Relaxed structures: In0.0625Al0.9375N/AlN on GaN(0001)

Each layer is strained to the substrate's lattice, and an alloy is one quasirandom cell.

A superlattice of the two layers (Al46In2N48), relaxed in r2SCAN:
96
Lattice="6.364 0 0 -3.182 5.5114 0 0 0 29.5949" pbc="T T T"
N 1.72 0.844 0.606
N 4.644 0.844 0.606
N 0 3.824 0.606
N 3.182 3.674 0.682
In 0 1.837 1.24
Al 3.182 1.824 1.233
Al -1.58 4.599 1.233
Al 1.58 4.599 1.233
N 3.182 1.832 3.159
N -1.586 4.596 3.159
N 1.586 4.596 3.159
N 0 1.837 3.373
Al 3.182 3.674 3.71
Al 1.608 0.909 3.773
Al 4.756 0.909 3.773
Al 0 3.694 3.773
N 3.182 3.674 5.616
N 1.604 0.911 5.667
N 4.76 0.911 5.667
N 0 3.689 5.667
Al 0 1.837 6.188
Al 3.182 1.847 6.2
Al -1.599 4.588 6.2
Al 1.599 4.588 6.2
N 0 1.837 8.114
N 3.182 1.853 8.088
N -1.604 4.585 8.088
N 1.605 4.585 8.088
Al 1.61 0.907 8.629
Al 4.754 0.907 8.629
Al 0 3.697 8.629
Al 3.182 3.674 8.671
N 1.72 0.844 10.514
N 4.644 0.844 10.514
N 0 3.823 10.514
N 3.182 3.674 10.595
In 0 1.837 11.15
Al 3.182 1.824 11.142
Al -1.58 4.599 11.142
Al 1.58 4.599 11.142
N 3.182 1.833 13.068
N -1.587 4.595 13.068
N 1.587 4.595 13.068
N 0 1.837 13.284
Al 3.182 3.674 13.624
Al 1.609 0.908 13.682
Al 4.755 0.908 13.682
Al 0 3.695 13.682
N 3.182 3.674 15.54
N 1.606 0.91 15.574
N 4.758 0.91 15.574
N 0 3.692 15.574
Al 0 1.837 16.082
Al 3.182 1.841 16.118
Al -1.594 4.591 16.118
Al 1.594 4.591 16.118
N 0 1.837 17.991
N 3.182 1.842 18.012
N -1.595 4.591 18.012
N 1.595 4.591 18.012
Al 1.588 0.92 18.548
Al 4.776 0.92 18.548
Al 0 3.671 18.548
Al 3.182 3.674 18.562
N 1.59 0.919 20.447
N 4.774 0.919 20.447
N 0 3.673 20.447
N 3.182 3.674 20.457
Al 0 1.837 20.995
Al 3.182 1.835 20.995
Al -1.589 4.594 20.995
Al 1.589 4.594 20.995
N 0 1.837 22.893
N 3.182 1.835 22.893
N -1.589 4.594 22.893
N 1.589 4.594 22.893
Al 1.59 0.919 23.441
Al 4.774 0.919 23.441
Al 0 3.673 23.441
Al 3.182 3.674 23.43
N 1.589 0.92 25.341
N 4.775 0.92 25.341
N 0 3.672 25.341
N 3.182 3.674 25.322
Al 0 1.837 25.898
Al 3.182 1.844 25.875
Al -1.597 4.589 25.875
Al 1.597 4.589 25.875
N 0 1.837 27.811
N 3.182 1.848 27.768
N -1.601 4.587 27.768
N 1.601 4.587 27.768
Al 1.613 0.906 28.317
Al 4.751 0.906 28.317
Al 0 3.699 28.317
Al 3.182 3.674 28.346

A superlattice of the two layers (Al47InN48), relaxed in r2SCAN:
96
Lattice="6.364 0 0 -3.182 5.5114 0 0 0 29.5949" pbc="T T T"
N 0 1.837 0.681
N 3.182 1.835 0.681
N -1.589 4.594 0.681
N 1.589 4.594 0.681
Al 1.59 0.919 1.234
Al 4.774 0.919 1.234
Al 0 3.673 1.234
Al 3.182 3.674 1.224
N 1.589 0.92 3.14
N 4.775 0.92 3.14
N 0 3.671 3.14
N 3.182 3.674 3.121
Al 0 1.837 3.702
Al 3.182 1.844 3.68
Al -1.597 4.59 3.68
Al 1.597 4.59 3.68
N 0 1.837 5.622
N 3.182 1.848 5.578
N -1.6 4.587 5.578
N 1.6 4.587 5.578
Al 1.613 0.906 6.133
Al 4.751 0.906 6.133
Al 0 3.7 6.133
Al 3.182 3.674 6.161
N 1.72 0.844 8.023
N 4.644 0.844 8.023
N 0 3.823 8.023
N 3.182 3.674 8.097
In 0 1.837 8.664
Al 3.182 1.825 8.655
Al -1.58 4.599 8.655
Al 1.58 4.599 8.655
N 3.182 1.833 10.588
N -1.587 4.595 10.588
N 1.588 4.595 10.588
N 0 1.837 10.805
Al 1.609 0.908 11.207
Al 4.755 0.908 11.207
Al 0 3.695 11.207
Al 3.182 3.674 11.152
N 1.606 0.91 13.106
N 4.758 0.91 13.106
N 0 3.692 13.106
N 3.182 3.674 13.072
Al 0 1.837 13.62
Al 3.182 1.84 13.656
Al -1.593 4.591 13.656
Al 1.593 4.591 13.656
N 0 1.837 15.538
N 3.182 1.841 15.557
N -1.595 4.591 15.557
N 1.595 4.591 15.557
Al 1.588 0.92 16.099
Al 4.776 0.92 16.099
Al 0 3.671 16.099
Al 3.182 3.674 16.112
N 1.59 0.919 18.005
N 4.774 0.919 18.005
N 0 3.673 18.005
N 3.182 3.674 18.012
Al 0 1.837 18.558
Al 3.182 1.836 18.556
Al -1.59 4.593 18.556
Al 1.59 4.593 18.556
N 0 1.837 20.462
N 3.182 1.836 20.461
N -1.59 4.593 20.461
N 1.59 4.593 20.461
Al 1.591 0.918 21.012
Al 4.773 0.918 21.012
Al 0 3.675 21.012
Al 3.182 3.674 21.009
N 1.591 0.919 22.916
N 4.773 0.919 22.916
N 0 3.674 22.916
N 3.182 3.674 22.914
Al 0 1.837 23.465
Al 3.182 1.837 23.465
Al -1.591 4.593 23.465
Al 1.591 4.593 23.465
N 0 1.837 25.369
N 3.182 1.837 25.369
N -1.591 4.593 25.369
N 1.591 4.593 25.369
Al 1.591 0.919 25.919
Al 4.773 0.919 25.919
Al 0 3.674 25.919
Al 3.182 3.674 25.921
N 1.591 0.919 27.822
N 4.773 0.919 27.822
N 0 3.674 27.822
N 3.182 3.674 27.824
Al 0 1.837 28.372
Al 3.182 1.836 28.373
Al -1.59 4.593 28.373
Al 1.59 4.593 28.373
